Relaxed surfaces of NiSnP (P21/c)

Miller indices refer to the conventional cell with roughly a = 6.2 Å, b = 6.1 Å, c = 6.2 Å, beta = 117.0°. A slab's termination, or an adsorbate's site, needn't be the most stable one. Unless it was free, the lattice is the bulk crystal's, which may come from another functional.

A (010) slab with C added as an adsorbate (1 C, 8 Ni, 8 P and 8 Sn atoms), relaxed in r2SCAN with the first 12 atoms held:
25
Lattice="6.1008 0 0 -2.7591 5.4599 0 0 0 25.0155" pbc="T T F"
P 4.81 0.792 5.967
Sn 0.502 3.36 5.955
Ni 2.723 4.386 6.781
Ni 0.569 1.042 7.102
Sn 3.011 1.92 7.471
P -1.303 4.525 7.472
P -0.083 1.908 8.957
Sn 1.572 4.76 8.985
Ni -0.775 3.869 9.613
Ni 4.03 1.694 9.927
Sn 1.672 0.807 10.529
P 3.322 3.697 10.567
P 4.683 0.972 11.963
Sn 0.299 3.54 11.964
Ni 2.643 4.435 12.6
Ni 0.59 1.15 12.896
Sn 2.943 2.045 13.517
P -1.445 4.629 13.499
P -0.01 1.803 15.011
Sn 1.701 4.696 15.139
Ni -0.828 3.85 15.429
Ni 4.008 1.86 15.814
C 3.434 3.694 16.142
Sn 1.844 0.768 16.63
P -1.685 3.819 17.56

A (010) slab with C added as an adsorbate (1 C, 8 Ni, 8 P and 8 Sn atoms), relaxed in r2SCAN with the first 12 atoms held:
25
Lattice="6.1008 0 0 -2.7591 5.4599 0 0 0 25.0155" pbc="T T F"
P 4.81 0.792 5.967
Sn 0.502 3.36 5.955
Ni 2.723 4.386 6.781
Ni 0.569 1.042 7.102
Sn 3.011 1.92 7.471
P -1.303 4.525 7.472
P -0.083 1.908 8.957
Sn 1.572 4.76 8.985
Ni -0.775 3.869 9.613
Ni 4.03 1.694 9.927
Sn 1.672 0.807 10.529
P 3.322 3.697 10.567
P 4.738 0.956 11.925
Sn 0.259 3.549 11.965
Ni 2.652 4.399 12.61
Ni 0.617 1.179 12.906
Sn 2.997 1.984 13.534
P -1.457 4.679 13.568
P 0.217 2.048 15.025
Sn 1.403 4.587 14.959
Ni -1.107 3.894 15.578
Ni 4.246 1.535 15.714
C 3.695 2.943 16.629
Sn 1.928 1.014 16.829
P 3.178 4.456 17.096

A (010) slab (8 Ni, 8 P and 8 Sn atoms), relaxed in r2SCAN with the first 12 atoms held:
24
Lattice="6.1008 0 0 -2.7591 5.4599 0 0 0 25.0155" pbc="T T F"
P 4.81 0.792 5.967
Sn 0.502 3.36 5.955
Ni 2.723 4.386 6.781
Ni 0.569 1.042 7.102
Sn 3.011 1.92 7.471
P -1.303 4.525 7.472
P -0.083 1.908 8.957
Sn 1.572 4.76 8.985
Ni -0.775 3.869 9.613
Ni 4.03 1.694 9.927
Sn 1.672 0.807 10.529
P 3.322 3.697 10.567
P 4.7 0.968 11.951
Sn 0.296 3.539 11.985
Ni 2.653 4.427 12.588
Ni 0.605 1.145 12.904
Sn 2.951 2.034 13.533
P -1.459 4.645 13.552
P 0.08 1.797 15.045
Sn 1.633 4.66 15.04
Ni -0.805 3.777 15.406
Ni 4.105 1.665 15.734
P 3.437 3.536 16.54
Sn 1.887 0.633 16.568

A (010) slab with O added as an adsorbate (8 Ni, 1 O, 8 P and 8 Sn atoms), relaxed in r2SCAN with the first 12 atoms held:
25
Lattice="6.1008 0 0 -2.7591 5.4599 0 0 0 25.0155" pbc="T T F"
P 4.81 0.792 5.967
Sn 0.502 3.36 5.955
Ni 2.723 4.386 6.781
Ni 0.569 1.042 7.102
Sn 3.011 1.92 7.471
P -1.303 4.525 7.472
P -0.083 1.908 8.957
Sn 1.572 4.76 8.985
Ni -0.775 3.869 9.613
Ni 4.03 1.694 9.927
Sn 1.672 0.807 10.529
P 3.322 3.697 10.567
P 4.701 0.978 11.944
Sn 0.281 3.545 11.981
Ni 2.65 4.433 12.603
Ni 0.598 1.154 12.904
Sn 2.949 2.024 13.508
P -1.455 4.653 13.559
Sn 1.606 4.714 14.992
P 0.067 1.874 15.058
Ni -0.815 3.839 15.452
Ni 4.108 1.727 15.73
Sn 1.933 0.714 16.494
P 3.396 3.593 16.546
O 3.148 3.836 17.996

A (010) slab with O added as an adsorbate (8 Ni, 1 O, 8 P and 8 Sn atoms), relaxed in r2SCAN with the first 12 atoms held:
25
Lattice="6.1008 0 0 -2.7591 5.4599 0 0 0 25.0155" pbc="T T F"
P 4.81 0.792 5.967
Sn 0.502 3.36 5.955
Ni 2.723 4.386 6.781
Ni 0.569 1.042 7.102
Sn 3.011 1.92 7.471
P -1.303 4.525 7.472
P -0.083 1.908 8.957
Sn 1.572 4.76 8.985
Ni -0.775 3.869 9.613
Ni 4.03 1.694 9.927
Sn 1.672 0.807 10.529
P 3.322 3.697 10.567
P 4.686 0.982 11.962
Sn 0.281 3.54 11.98
Ni 2.661 4.434 12.602
Ni 0.616 1.157 12.857
Sn 2.946 2.066 13.565
P -1.468 4.678 13.562
P 0.188 1.816 15.006
Sn 1.615 4.759 14.978
Ni -0.702 3.806 15.346
Ni 4.206 1.712 15.713
Sn 2.009 0.712 16.546
P 3.907 3.469 16.841
O 2.545 4.224 16.815
